Relaxed point defects in LiSbS2 (R-3)

Each is one defect in a periodic cell, named by the atoms that it adds and removes. Nearby atoms may have rearranged, and its site needn't be the most stable one. Unless it was free, the lattice is the bulk crystal's, which may come from another functional.

One S vacancy (Li12S23Sb12, charge +2), loosely relaxed in r2SCAN:
47
Lattice="7.0143 4.0497 -6.2619 -7.0143 4.0497 -6.2619 0 8.0994 6.2619" pbc="T T T"
S -1.627 6.447 -9.587
S 2.235 7.44 -9.581
Li 2.824 5.27 -7.896
Li -3.982 7.255 -7.735
Li 1.226 12.06 -7.667
S -1.031 12.075 -6.264
S 3.958 6.99 -6.185
S 0.446 5.994 -6.07
S -2.163 8.708 -6.056
S 1.582 9.642 -6.115
S -3.018 5.251 -6.047
Sb 4.633 4.299 -4.761
Sb 2.033 7.482 -4.827
Sb -0.444 10.218 -4.834
Sb -5.121 5.412 -4.663
Sb -1.544 6.746 -4.715
Li 3.105 11.241 -4.655
Li 0.988 3.886 -4.614
Li -4.25 9.181 -4.605
Sb 0.487 14.089 -4.584
S 3.075 5.103 -3.158
S 1.108 12.227 -3.199
S -4.161 6.974 -3.119
S 4.154 9.187 -3.06
S -1.063 4.002 -3.03
S -2.993 11.041 -3.046
Sb 5.524 10.689 -1.779
Li -1.034 12.202 -1.766
Sb -0.445 2.085 -1.689
Sb -4.914 11.561 -1.696
Li -3.138 4.951 -1.602
Li 4.18 7.083 -1.555
Sb -2.061 8.735 -1.476
Sb 0.426 5.932 -1.433
Sb 1.647 9.575 -1.377
S -1.597 6.541 -0.179
S -0.54 10.242 -0.188
S 2.174 7.554 -0.133
S -3.959 9.177 -0.056
S 1.011 4.116 0.039
S 2.813 11.305 0.007
Li -1.345 4.521 1.239
Li 3.893 8.823 1.475
Li -2.646 10.78 1.566
S -2.077 8.694 3.24
S 0.608 5.998 3.294
S 1.628 9.694 3.303

One S vacancy (Li12S23Sb12, charge -2), loosely relaxed in r2SCAN:
47
Lattice="7.0143 4.0497 -6.2619 -7.0143 4.0497 -6.2619 0 8.0994 6.2619" pbc="T T T"
S -1.584 6.382 -9.697
S 1.916 7.665 -9.56
Li -3.932 7.2 -7.655
Li 2.714 5.052 -7.628
S -1.01 11.979 -6.365
S -2.898 5.213 -6.236
S 4.069 7.076 -6.197
S -2.109 8.642 -6.084
S 1.643 9.615 -6.056
S 0.683 5.904 -6.049
Li 0.88 3.65 -4.856
Sb -0.443 10.173 -4.866
Sb -1.614 6.606 -4.775
Sb 2.152 7.369 -4.754
Sb 4.993 4.489 -4.67
Sb -6.294 5.34 -4.658
Li -4.231 9.142 -4.56
Sb 0.587 14.1 -4.569
Li 3.05 11.183 -4.547
S -1.167 4.01 -3.123
S 4.214 9.195 -3.124
S -2.974 11.066 -3.13
S 1.115 12.13 -3.131
S 3.365 5.279 -2.986
S -3.814 7.173 -3.006
Sb -0.502 2.142 -1.714
Sb -2.183 8.57 -1.652
Sb -4.885 11.57 -1.696
Li -3.068 5.064 -1.636
Li 4.166 7.156 -1.606
Sb 5.418 10.668 -1.639
Li -1.13 12.278 -1.568
Li -5.679 8.028 -1.456
Sb 0.603 6.001 -1.435
Sb 1.368 9.6 -1.388
S -1.497 6.543 -0.216
S 2.126 7.529 -0.136
S 2.977 10.934 -0.111
S 1.076 4.1 -0.007
S -3.9 9.185 -0.045
S -0.506 10.355 -0.049
Li -1.259 4.549 1.262
Li 4.005 8.907 1.353
Li -2.904 11.217 1.437
S 0.613 6.002 3.339
S 1.594 9.734 3.314
S -2.152 8.665 3.355

One S vacancy (Li12S23Sb12, charge +1, atomic moments summing to 0.5 μB), loosely relaxed in r2SCAN:
47
Lattice="7.0143 4.0497 -6.2619 -7.0143 4.0497 -6.2619 0 8.0994 6.2619" pbc="T T T"
S -1.607 6.446 -9.556
S 2.213 7.448 -9.575
Li 2.862 5.149 -7.806
Li -3.971 7.256 -7.747
Li 1.209 12.078 -7.684
S -1.051 12.054 -6.293
S 3.954 6.998 -6.2
S -3.044 5.243 -6.062
S 0.458 5.945 -6.065
S 1.568 9.631 -6.102
S -2.163 8.668 -6.039
Sb 2.036 7.461 -4.817
Sb -0.467 10.215 -4.837
Sb 4.777 4.454 -4.673
Sb -5.156 5.416 -4.661
Sb -1.543 6.695 -4.71
Li 1.139 3.867 -4.616
Li -4.279 9.164 -4.578
Li 3.089 11.223 -4.649
Sb 0.476 14.09 -4.555
S 1.115 12.21 -3.19
S -1.079 3.975 -3.079
S 3.109 5.17 -3.101
S -4.176 6.95 -3.101
S 4.144 9.187 -3.081
S -3.016 11.067 -3.078
Li -1.074 12.254 -1.785
Sb -0.46 2.088 -1.718
Sb 5.469 10.683 -1.728
Sb -4.957 11.545 -1.738
Li -3.098 4.953 -1.62
Li 4.12 7.093 -1.58
Sb -2.064 8.758 -1.47
Sb 0.493 5.99 -1.402
Sb 1.544 9.583 -1.437
S -1.583 6.559 -0.187
S -0.577 10.279 -0.192
S 2.114 7.568 -0.134
S -3.983 9.176 -0.06
S 1.019 4.101 0.021
S 3.052 11.165 0.016
Li -1.341 4.534 1.239
Li 3.91 8.953 1.436
Li -2.687 10.785 1.577
S -2.098 8.674 3.242
S 0.592 5.978 3.261
S 1.617 9.702 3.278

One Li vacancy (Li11S24Sb12, charge -1), loosely relaxed in r2SCAN:
47
Lattice="7.0143 4.0497 -6.2619 -7.0143 4.0497 -6.2619 0 8.0994 6.2619" pbc="T T T"
S -0.582 10.239 -9.566
S -1.581 6.501 -9.54
S 2.134 7.533 -9.527
Li -3.94 7.163 -7.753
Li 1.185 11.995 -7.753
Li 2.765 5.17 -7.744
S -1.08 12.044 -6.265
S -2.941 5.17 -6.181
S 0.521 5.983 -6.08
S 3.988 6.923 -6.138
S -2.155 8.67 -6.087
S 1.575 9.644 -6.134
Sb -0.467 10.187 -4.854
Sb -1.658 6.634 -4.758
Sb 2.037 7.476 -4.847
Li -4.268 9.236 -4.67
Li 1.181 3.912 -4.63
Sb 4.918 4.716 -4.601
Sb -5.442 5.53 -4.561
Li 3.041 11.202 -4.638
Sb 0.489 14.143 -4.521
S -4.153 7.091 -3.293
S -0.95 3.966 -3.198
S 3.024 5.074 -3.151
S 1.103 12.225 -3.184
S 4.111 9.241 -3.091
S -3.034 11.066 -3.091
Sb -0.472 2.133 -1.744
Li 4.242 6.998 -1.671
Sb 5.434 10.697 -1.704
Sb -4.941 11.523 -1.694
Li -1.19 12.331 -1.681
Sb 0.419 6.005 -1.433
Sb -2.053 8.631 -1.391
Sb 1.574 9.576 -1.444
S 2.184 7.511 -0.218
S -0.571 10.24 -0.202
S 1.068 4.128 -0.072
S 2.899 11.033 -0.059
S -1.466 6.612 -0.002
S -3.977 9.134 -0.029
Li -1.217 4.194 1.46
Li 3.973 8.999 1.478
Li -2.785 11.064 1.526
S 0.554 5.985 3.302
S -2.16 8.7 3.298
S 1.6 9.626 3.29

One Sb vacancy (Li12S24Sb11, charge -3), loosely relaxed in r2SCAN:
47
Lattice="7.0143 4.0497 -6.2619 -7.0143 4.0497 -6.2619 0 8.0994 6.2619" pbc="T T T"
S 2.298 7.536 -9.485
S -1.827 6.434 -9.43
S -0.56 10.124 -9.448
Li -3.658 7.081 -7.915
Li 2.702 5.24 -7.842
Li 1.171 12.028 -7.687
S 4.018 7.058 -6.252
S -2.903 5.132 -6.188
S -2.192 8.659 -6.174
S -1.035 12.13 -6.224
S 0.559 5.985 -6.125
S 1.616 9.728 -6.122
Sb 2.1 7.447 -4.871
Sb -1.658 6.699 -4.846
Li -4.26 9.328 -4.816
Sb -0.403 10.292 -4.84
Li 5.807 8.074 -4.737
Li 1.176 3.954 -4.629
Li 3.071 11.304 -4.582
Sb 5.008 4.414 -4.394
Sb -5.424 5.383 -4.449
S -4.115 7.092 -3.266
S -1.022 3.961 -3.181
S 2.986 5.2 -3.243
S 4.119 9.193 -3.063
S -3.027 11.081 -3.063
S 1.075 11.886 -3.06
Li -3.127 4.815 -1.798
Sb -0.452 2.16 -1.706
Sb 1.449 9.828 -1.65
Sb 5.401 10.718 -1.702
Sb -4.96 11.543 -1.713
Li -1.142 12.434 -1.743
Li 4.255 6.994 -1.507
Sb -2.101 8.68 -1.413
Sb 0.613 6.098 -1.295
S -0.604 10.264 -0.2
S 0.952 4.024 -0.077
S -1.584 6.545 -0.148
S 2.876 11.028 -0.101
S 2.249 7.314 0.003
S -4.006 9.191 -0.032
Li 4.017 9.026 1.452
Li -2.821 11.098 1.536
S 0.542 5.992 3.29
S -2.22 8.674 3.27
S 1.556 9.659 3.264

One interstitial S atom (Li12S25Sb12, charge -2), loosely relaxed in r2SCAN:
49
Lattice="7.0143 4.0497 -6.2619 -7.0143 4.0497 -6.2619 0 8.0994 6.2619" pbc="T T T"
S -1.547 6.519 -9.482
S 2.181 7.512 -9.517
S -0.55 10.222 -9.466
Li 2.829 5.147 -7.699
Li -3.989 7.117 -7.719
Li 1.142 12.042 -7.739
S -3.006 5.097 -6.378
S -1.089 12.215 -6.374
S 4.135 6.997 -6.343
S 0.636 5.966 -6.106
S -2.14 8.62 -6.101
S 1.542 9.687 -6.102
Sb -1.584 6.515 -4.89
Sb 2.162 7.507 -4.879
Sb -0.556 10.253 -4.885
Li 1.262 3.942 -4.578
Li -4.218 9.097 -4.598
Li 2.979 11.255 -4.588
Sb 4.972 4.598 -4.506
Sb -5.497 5.547 -4.547
Sb 0.561 14.132 -4.541
S -3.06 11.063 -3.157
S -1.044 3.984 -3.128
S 3.067 5.132 -3.106
S -4.069 6.929 -3.148
S 0.002 8.097 -3.133
S 4.077 9.263 -3.118
S 1.051 12.21 -3.135
Sb -4.966 11.596 -1.758
Sb -0.556 2.061 -1.721
Li -2.977 4.941 -1.673
Li 4.22 7.104 -1.666
Sb 5.503 10.646 -1.719
Li -1.258 12.251 -1.685
Sb 0.562 5.941 -1.38
Sb -2.154 8.687 -1.384
Sb 1.589 9.677 -1.374
S -1.535 6.506 -0.162
S 2.147 7.573 -0.162
S -0.627 10.228 -0.156
S 1.096 3.979 0.109
S -4.127 9.197 0.08
S 3.013 11.094 0.114
Li -2.826 11.047 1.436
Li -1.137 4.153 1.477
Li 3.995 9.076 1.455
S 0.558 5.971 3.201
S 1.554 9.676 3.219
S -2.175 8.681 3.254

One interstitial S atom (Li12S25Sb12, charge -1, atomic moments summing to 0.7 μB), relaxed in r2SCAN:
49
Lattice="7.0143 4.0497 -6.2619 -7.0143 4.0497 -6.2619 0 8.0994 6.2619" pbc="T T T"
S -1.531 6.526 -9.502
S 2.204 7.484 -9.504
S -0.537 10.209 -9.449
Li 1.127 12.049 -7.774
Li 2.805 5.16 -7.709
Li -3.999 7.118 -7.708
S -1.08 12.232 -6.398
S -2.995 5.088 -6.345
S 4.081 7.033 -6.27
S 0.599 5.981 -6.059
S -2.172 8.632 -6.124
S 1.525 9.674 -6.109
Sb -1.634 6.547 -4.883
Sb 2.107 7.531 -4.861
Sb -0.586 10.294 -4.922
Li 1.251 3.945 -4.567
Li -4.223 9.097 -4.591
Li 2.982 11.243 -4.606
Sb 4.985 4.629 -4.503
Sb -5.473 5.512 -4.528
Sb 0.569 14.12 -4.525
S -1.047 4.007 -3.12
S 3.062 5.15 -3.126
S -4.067 6.925 -3.135
S 0.003 8.097 -3.132
S 4.074 9.269 -3.129
S -3.056 11.044 -3.137
S 1.054 12.186 -3.143
Sb -4.98 11.564 -1.76
Sb -0.562 2.073 -1.738
Li -2.978 4.952 -1.656
Li 4.227 7.1 -1.673
Sb 5.478 10.682 -1.734
Li -1.246 12.249 -1.697
Sb -2.1 8.663 -1.403
Sb 1.638 9.647 -1.381
Sb 0.592 5.899 -1.342
S -1.518 6.519 -0.155
S -0.592 10.213 -0.205
S 2.178 7.562 -0.141
S -4.074 9.161 0.006
S 1.086 3.962 0.134
S 3.002 11.105 0.081
Li 4.005 9.075 1.444
Li -2.801 11.035 1.446
Li -1.122 4.146 1.512
S 0.543 5.984 3.186
S -2.197 8.71 3.24
S 1.538 9.667 3.238

One interstitial S atom (Li12S25Sb12, charge -3, atomic moments summing to 0.5 μB), relaxed in r2SCAN:
49
Lattice="7.0143 4.0497 -6.2619 -7.0143 4.0497 -6.2619 0 8.0994 6.2619" pbc="T T T"
S -1.551 6.515 -9.521
S 2.172 7.505 -9.547
S -0.552 10.203 -9.498
Li 2.813 5.138 -7.69
Li -3.99 7.143 -7.704
Li 1.161 12.038 -7.727
S -2.989 5.098 -6.394
S 4.129 6.997 -6.355
S -1.077 12.206 -6.385
S 0.635 5.977 -6.102
S -2.147 8.638 -6.111
S 1.564 9.697 -6.091
Sb -1.575 6.51 -4.887
Sb 2.182 7.539 -4.866
Sb -0.585 10.256 -4.867
Li 1.243 3.968 -4.567
Sb -5.495 5.545 -4.56
Li -4.195 9.107 -4.594
Li 2.989 11.23 -4.588
Sb 0.555 14.112 -4.564
Sb 4.966 4.591 -4.541
S -1.055 4.038 -3.153
S -3.014 11.052 -3.187
S 3.02 5.142 -3.076
S -4.056 6.966 -3.118
S 0.002 8.097 -3.131
S 4.063 9.227 -3.146
S 1.062 12.154 -3.111
Sb -0.551 2.083 -1.7
Li -2.985 4.964 -1.675
Li 4.199 7.089 -1.67
Sb 5.499 10.648 -1.704
Sb -4.957 11.602 -1.724
Li -1.237 12.226 -1.696
Sb 0.595 5.938 -1.397
Sb -2.179 8.654 -1.396
Sb 1.58 9.684 -1.376
S -1.558 6.497 -0.173
S 2.155 7.555 -0.152
S -0.628 10.216 -0.162
S 1.084 3.987 0.121
S -4.124 9.198 0.093
S 2.996 11.095 0.131
Li 3.996 9.05 1.441
Li -2.808 11.056 1.426
Li -1.156 4.156 1.464
S 0.559 5.991 3.235
S -2.166 8.689 3.282
S 1.557 9.68 3.258

One interstitial Li atom (Li13S24Sb12, charge +1), loosely relaxed in r2SCAN:
49
Lattice="7.0143 4.0497 -6.2619 -7.0143 4.0497 -6.2619 0 8.0994 6.2619" pbc="T T T"
S -1.584 6.536 -9.56
S 2.164 7.5 -9.589
S -0.546 10.223 -9.571
Li 2.751 5.2 -7.825
Li -3.885 7.179 -7.83
Li 1.147 11.95 -7.847
S -2.919 5.168 -6.269
S 3.991 7.036 -6.277
S -1.082 12.09 -6.297
S 0.557 5.979 -6.18
S -2.161 8.69 -6.166
S 1.578 9.667 -6.192
Sb -1.579 6.632 -4.906
Sb 2.054 7.491 -4.916
Sb -0.486 10.197 -4.926
Li 1.206 3.96 -4.67
Li -4.212 9.145 -4.653
Li 2.99 11.228 -4.666
Sb 4.964 4.663 -4.569
Sb -5.431 5.507 -4.587
Sb 0.48 14.104 -4.565
S 3.03 5.128 -3.208
S -4.086 6.967 -3.22
S 1.065 12.206 -3.194
S -1.069 4.037 -3.111
S 4.043 9.215 -3.089
S -2.999 11.056 -3.099
Sb -0.466 2.14 -1.754
Li -3.138 4.974 -1.65
Li 4.257 6.945 -1.651
Sb 5.381 10.68 -1.725
Sb -4.94 11.504 -1.74
Li -1.143 12.34 -1.635
Sb 0.462 5.953 -1.478
Sb -2.077 8.749 -1.477
Sb 1.634 9.573 -1.496
S 1.08 4.073 -0.103
S -1.521 6.578 -0.106
S 2.099 7.531 -0.139
S -4.022 9.177 -0.124
S -0.549 10.16 -0.117
S 2.955 11.048 -0.126
Li -1.182 4.141 1.43
Li 4.004 9.021 1.43
Li -2.796 11.079 1.413
Li 0.019 8.077 1.5
S 0.536 6.044 3.16
S -2.104 8.679 3.192
S 1.529 9.618 3.152

One interstitial Sb atom (Li12S24Sb13, charge +5), loosely relaxed in r2SCAN:
49
Lattice="7.0143 4.0497 -6.2619 -7.0143 4.0497 -6.2619 0 8.0994 6.2619" pbc="T T T"
S 2.151 7.554 -9.584
S -1.534 6.497 -9.343
Li 2.609 5.133 -7.698
Li -3.802 7.293 -7.625
Li 1.111 11.789 -7.648
S 3.873 7.049 -6.546
S -2.874 5.267 -6.158
S 0.616 6.135 -6.103
S -1.158 12.083 -6.082
S -2.144 8.729 -5.994
S 1.619 9.732 -5.984
Sb 2.18 7.54 -4.803
Li 1.281 4.212 -4.691
Sb -5.126 5.488 -4.688
Sb -1.501 6.706 -4.748
Sb -0.473 10.212 -4.706
Li 3.006 11.289 -4.56
Li -3.118 12.932 -4.576
Sb 4.759 4.342 -4.453
Sb 0.451 14.055 -4.493
Li -4.087 9.286 -4.409
S 6.298 6.288 -3.867
S -0.988 3.793 -3.157
S 2.957 5.067 -3.075
S -4.1 7.049 -3.149
S 1.051 12.211 -3.068
S 4.123 9.078 -2.779
S -2.935 11.003 -2.837
Li -3.57 5.116 -1.598
Sb 1.858 9.423 -1.565
Li -1.116 12.426 -1.585
Sb 0.4 6.058 -1.451
Li 4.26 6.763 -1.512
Sb -4.896 11.326 -1.453
Sb -2.127 8.66 -1.398
Sb 5.476 10.543 -1.334
S -1.73 6.435 -0.213
S 2.08 7.395 -0.156
Sb -0.681 2.435 -0.13
S 2.953 10.998 -0.083
S -4.035 9.174 0.001
S -0.532 10.084 0.058
S 0.976 4.292 0.155
Li -2.929 11.213 1.428
Li -0.871 5.36 1.75
Sb -0.396 9.72 2.457
S 1.795 9.429 3.186
S -2.188 8.375 3.257
S 0.575 5.81 3.585

One interstitial Sb atom (Li12S24Sb13, charge +3), relaxed in r2SCAN:
49
Lattice="7.0143 4.0497 -6.2619 -7.0143 4.0497 -6.2619 0 8.0994 6.2619" pbc="T T T"
S -0.569 10.091 -9.578
S -1.584 6.42 -9.504
S 2.18 7.363 -9.542
Li -3.806 7.017 -7.9
Li 1.177 11.786 -7.766
S -1.096 11.991 -6.271
S -2.939 5.042 -6.195
S 0.601 5.874 -6.172
S -2.177 8.565 -6.158
S 1.551 9.547 -6.161
S 4.04 7.054 -6.14
Sb -1.581 6.551 -4.863
Sb -0.52 10.087 -4.907
Sb 1.971 7.41 -4.838
Sb -5.254 5.318 -4.658
Li 2.937 11.147 -4.693
Li 1.174 3.866 -4.623
Li -4.222 9.05 -4.648
Sb 4.904 4.456 -4.522
Sb 0.478 13.978 -4.533
S 2.991 5.017 -3.188
S -4.048 6.844 -3.233
S 1.019 12.054 -3.199
S -1.064 3.889 -3.087
S 3.995 9.077 -3.032
S -2.989 10.93 -3.019
Sb -0.459 1.972 -1.76
Li -3.144 4.907 -1.697
Sb -4.949 11.385 -1.67
Sb 5.354 10.575 -1.626
Li -1.113 12.231 -1.614
Li 2.641 13.03 -1.628
Sb 0.439 5.838 -1.485
Li 4.215 6.738 -1.549
Sb -2.119 8.737 -1.536
Sb 1.512 9.414 -1.423
S 1.152 3.926 -0.152
S -1.567 6.45 -0.143
S 2.053 7.385 -0.109
S -4.029 9.096 -0.114
S -0.569 10.066 -0.085
S 2.969 10.882 -0.15
Li 3.988 8.884 1.452
Li -2.782 10.902 1.53
Sb -1.146 4.176 1.572
Li -0.013 7.959 1.572
S 0.545 5.889 3.227
S -2.131 8.529 3.233
S 1.534 9.454 3.158

One interstitial Sb atom (Li12S24Sb13, charge +4, atomic moments summing to 0.7 μB), relaxed in r2SCAN:
49
Lattice="7.0143 4.0497 -6.2619 -7.0143 4.0497 -6.2619 0 8.0994 6.2619" pbc="T T T"
S -1.629 6.562 -9.495
S 2.17 7.529 -9.522
S -0.553 10.284 -9.503
Li 2.444 5.456 -7.603
Li -3.516 7.361 -7.618
Li 1.087 11.606 -7.625
S -2.922 5.232 -6.105
S 3.96 7.054 -6.126
S -1.065 12.122 -6.135
S 0.539 5.996 -5.94
S -2.184 8.749 -5.929
S 1.613 9.722 -5.946
Li -2.796 3.06 -4.722
Sb -1.628 6.687 -4.677
Sb 2.064 7.483 -4.691
Sb -0.462 10.262 -4.715
Sb 4.936 4.743 -4.487
Sb -5.403 5.543 -4.507
Li -4.226 9.182 -4.452
Li 2.977 11.304 -4.457
Sb 0.441 14.113 -4.47
Li 1.186 4.006 -4.44
S 3.038 5.186 -3.059
S -4.107 6.993 -3.078
S 1.043 12.256 -3.044
S -1.102 4.159 -2.813
S 3.992 9.175 -2.795
S -2.901 11.085 -2.791
Li 4.555 6.771 -1.576
Li -1.094 12.779 -1.555
Sb -0.306 2.279 -1.453
Li -3.598 4.874 -1.538
Sb 0.293 5.893 -1.463
Sb -2.103 8.974 -1.47
Sb 1.78 9.526 -1.483
Sb 5.222 10.805 -1.43
Sb -4.933 11.349 -1.441
S 1.114 4.017 -0.111
S -4.134 9.227 -0.121
S 3.005 11.161 -0.121
S -1.498 6.55 0.178
S 2.11 7.635 0.159
S -0.639 10.207 0.164
Li -1.221 4.183 1.536
Li 4.005 9.045 1.531
Sb -0.007 8.135 1.671
S 0.616 6.068 3.191
S -2.115 8.653 3.199
S 1.5 9.708 3.188

S in place of one Li atom (Li11S25Sb12, charge +1), loosely relaxed in r2SCAN:
48
Lattice="7.0143 4.0497 -6.2619 -7.0143 4.0497 -6.2619 0 8.0994 6.2619" pbc="T T T"
S -1.587 6.549 -9.575
S 2.168 7.478 -9.549
S -0.497 10.205 -9.521
Li 2.694 5.148 -7.863
Li -3.852 7.114 -7.777
Li 1.127 11.947 -7.752
S -2.895 5.136 -6.194
S 3.998 7.298 -6.204
S -1.171 12.102 -6.212
S 0.571 6.067 -6.135
S -2.201 8.678 -6.089
S 1.433 9.725 -6.039
Li 1.326 4.029 -4.767
Sb -1.676 6.646 -4.772
Sb 1.894 7.602 -4.785
Sb -0.627 10.227 -4.803
Li -4.345 9.213 -4.742
Sb -5.396 5.49 -4.578
Li 3.007 11.232 -4.571
Sb 0.525 14.104 -4.556
Sb 5.036 4.641 -4.508
S -0.704 3.898 -3.328
S 3.064 5.202 -3.255
S -4.105 7.077 -3.313
S 1.024 12.211 -3.159
S 4.081 9.222 -3.084
S -3.027 10.999 -2.926
Sb -0.366 2.048 -1.839
Sb 5.381 10.699 -1.696
Sb 0.532 5.827 -1.601
Li 4.2 7.019 -1.636
Sb -2.178 8.964 -1.601
Sb -5.049 11.474 -1.596
Li -1.06 12.367 -1.497
Sb 1.538 9.503 -1.448
S -2.93 4.963 -1.073
S 1.17 4.01 -0.161
S -1.591 6.217 -0.157
S 2.055 7.451 -0.183
S -0.599 10.186 -0.172
S 2.893 11.007 -0.117
S -4.011 9.125 -0.049
Li 3.878 9.098 1.373
Li -2.739 11.034 1.524
Li -0.945 4.272 1.658
S 1.713 9.502 3.244
S 0.537 5.943 3.3
S -2.168 8.692 3.255

S in place of one Li atom (Li11S25Sb12, charge +3), loosely relaxed in r2SCAN:
48
Lattice="7.0143 4.0497 -6.2619 -7.0143 4.0497 -6.2619 0 8.0994 6.2619" pbc="T T T"
S -1.598 6.534 -9.584
S 2.106 7.438 -9.52
S -0.485 10.215 -9.447
Li 1.15 11.991 -7.83
Li -3.898 7.116 -7.718
S -1.096 12.099 -6.289
S -2.92 5.123 -6.172
S 4.1 7.085 -6.204
S 1.524 9.651 -6.244
S 0.602 5.922 -6.108
S -2.188 8.669 -6.149
Sb 1.933 7.56 -4.921
Sb -0.516 10.205 -4.935
Li 1.488 3.943 -4.782
Sb -1.709 6.678 -4.783
Li -4.271 9.201 -4.691
Li 3.004 11.178 -4.691
Sb 0.506 14.103 -4.604
Sb -5.388 5.456 -4.542
Sb 5.024 4.687 -4.412
S -4.034 7.004 -3.267
S 1.05 12.172 -3.258
S 3.005 5.197 -3.171
S 4.057 9.222 -3.129
S -3.031 11.097 -3.035
S -1.432 3.964 -2.721
Li 4.265 7.033 -1.669
Sb 5.403 10.644 -1.731
Sb -5.065 11.51 -1.685
Sb -0.452 1.897 -1.551
Sb -2.148 9.135 -1.634
Li 2.665 13.174 -1.598
Sb 1.531 9.579 -1.456
Li -1.002 12.51 -1.514
Sb 0.741 5.921 -1.433
S -2.726 4.772 -1.288
S -1.687 6.176 -0.238
S -0.582 10.309 -0.154
S 2.041 7.516 -0.101
S -4.033 9.243 -0.133
S 2.971 10.974 -0.13
S 1.125 4.027 -0.045
Li 4.058 9.122 1.348
Li -2.95 10.971 1.46
Li -0.941 4.27 1.725
S 0.558 5.985 3.197
S -2.128 8.71 3.312
S 1.496 9.753 3.261

S in place of one Li atom (Li11S25Sb12, charge -1), loosely relaxed in r2SCAN:
48
Lattice="7.0143 4.0497 -6.2619 -7.0143 4.0497 -6.2619 0 8.0994 6.2619" pbc="T T T"
S -0.606 10.261 -9.553
S -1.624 6.458 -9.502
S 2.108 7.546 -9.526
Li -3.859 7.174 -7.775
Li 2.711 5.142 -7.723
Li 1.16 11.987 -7.734
S -2.272 8.801 -6.225
S 1.546 9.582 -6.198
S -1.018 12.089 -6.247
S -2.964 5.222 -6.081
S 3.956 6.851 -6.126
S 0.456 5.936 -5.983
Sb -0.514 10.13 -4.947
Sb 1.996 7.442 -4.823
Li -4.352 9.367 -4.761
Li 1.324 3.962 -4.677
Sb -1.779 6.818 -4.681
Li 3.004 11.115 -4.673
Sb 4.904 4.723 -4.573
Sb -5.466 5.533 -4.577
Sb 0.447 14.127 -4.487
S -0.934 3.557 -3.417
S -4.238 7.228 -3.378
S 2.986 5.073 -3.157
S 1.114 12.212 -3.181
S 4.084 9.187 -3.071
S -2.997 11.002 -3.026
S -1.909 4.997 -2.357
Sb 5.423 10.602 -1.65
Sb -4.917 11.454 -1.656
Li -1.141 12.393 -1.709
Sb -0.404 1.904 -1.646
Li 4.257 6.902 -1.574
Sb 1.61 9.518 -1.399
Sb 0.295 6.108 -1.331
Sb -2.028 8.663 -1.271
S -0.559 10.338 -0.223
S 0.913 4.103 -0.148
S 2.285 7.56 -0.092
S 2.92 11.052 -0.065
S -4.01 9.132 0.021
S -1.291 6.888 0.359
Li -1.255 4.192 1.428
Li -2.952 11.005 1.445
Li 3.953 8.936 1.479
S 0.567 5.947 3.333
S 1.627 9.57 3.308
S -2.146 8.606 3.374

S in place of one Li atom (Li11S25Sb12, charge -3), loosely relaxed in r2SCAN:
48
Lattice="7.0143 4.0497 -6.2619 -7.0143 4.0497 -6.2619 0 8.0994 6.2619" pbc="T T T"
S -1.598 6.388 -9.512
S 2.136 7.528 -9.533
S -0.659 10.226 -9.491
Li 1.201 12.044 -7.751
Li 2.646 5.183 -7.727
Li -4.11 7.194 -7.704
S -3.071 5.297 -6.347
S -0.962 12.067 -6.262
S 0.601 5.997 -6.193
S -2.134 8.724 -6.229
S 1.616 9.576 -6.129
S 3.953 6.829 -5.992
Sb -1.522 6.454 -4.879
Sb -0.537 10.094 -4.934
Li 1.248 3.986 -4.739
Sb 2.021 7.518 -4.712
Li -4.139 9.161 -4.726
Li 3.028 11.115 -4.649
Sb 4.827 4.696 -4.513
Sb -5.504 5.584 -4.474
Sb 0.482 14.116 -4.505
S -1.125 4.029 -3.767
S -4.238 7.158 -3.235
S 1.122 12.211 -3.186
S 2.913 5.027 -3.087
S 3.984 9.147 -3.069
S -2.995 10.927 -3.124
S -1.817 4.882 -2.026
Sb -4.958 11.553 -1.765
Li -1.232 12.306 -1.793
Sb -0.489 1.689 -1.608
Sb 5.509 10.824 -1.628
Li 4.267 6.976 -1.546
Sb 1.717 9.498 -1.427
Sb 0.263 5.962 -1.235
Sb -1.997 8.667 -1.244
S -0.595 10.387 -0.217
S 2.899 11.133 -0.067
S 2.36 7.637 -0.039
S -4.014 9.118 0.011
S 1.077 4.126 0.081
S -1.28 6.899 0.423
Li -3 11.14 1.27
Li -1.26 4.185 1.496
Li 4.016 8.861 1.454
S 1.523 9.604 3.239
S 0.501 5.992 3.314
S -2.267 8.685 3.299

S in place of one Li atom (Li11S25Sb12, charge +2, atomic moments summing to 0.7 μB), loosely relaxed in r2SCAN:
48
Lattice="7.0143 4.0497 -6.2619 -7.0143 4.0497 -6.2619 0 8.0994 6.2619" pbc="T T T"
S -1.591 6.541 -9.551
S 2.172 7.456 -9.509
S -0.492 10.187 -9.462
Li 2.671 5.108 -7.862
Li -3.883 7.082 -7.766
Li 1.126 11.979 -7.749
S -2.917 5.141 -6.205
S 4.108 7.307 -6.193
S -1.156 12.108 -6.231
S 0.6 6.028 -6.142
S -2.211 8.682 -6.114
S 1.452 9.712 -6.124
Sb 1.911 7.589 -4.863
Sb -0.604 10.22 -4.854
Li 1.295 3.996 -4.758
Sb -1.732 6.665 -4.77
Li -4.324 9.199 -4.708
Li 2.991 11.239 -4.605
Sb 0.528 14.114 -4.552
Sb 5.023 4.646 -4.451
Sb -5.403 5.449 -4.547
S -0.828 3.888 -3.314
S -4.077 7.046 -3.305
S 3.014 5.207 -3.225
S 1.024 12.191 -3.186
S 4.078 9.22 -3.089
S -3.032 11.019 -2.963
Sb -0.422 2.02 -1.857
Li 4.233 7.011 -1.656
Sb 5.387 10.678 -1.695
Sb -2.18 9.02 -1.615
Sb -5.056 11.493 -1.627
Sb 0.615 5.834 -1.505
Sb 1.534 9.538 -1.479
Li -1.058 12.408 -1.512
S -2.828 4.978 -1.06
S 2.037 7.457 -0.195
S -0.584 10.228 -0.189
S 1.145 3.998 -0.091
S -1.591 6.263 -0.12
S -4.014 9.16 -0.063
S 2.901 10.983 -0.116
Li 3.947 9.127 1.394
Li -2.8 11.019 1.492
Li -0.917 4.264 1.74
S -2.169 8.668 3.243
S 1.661 9.529 3.205
S 0.539 5.946 3.276
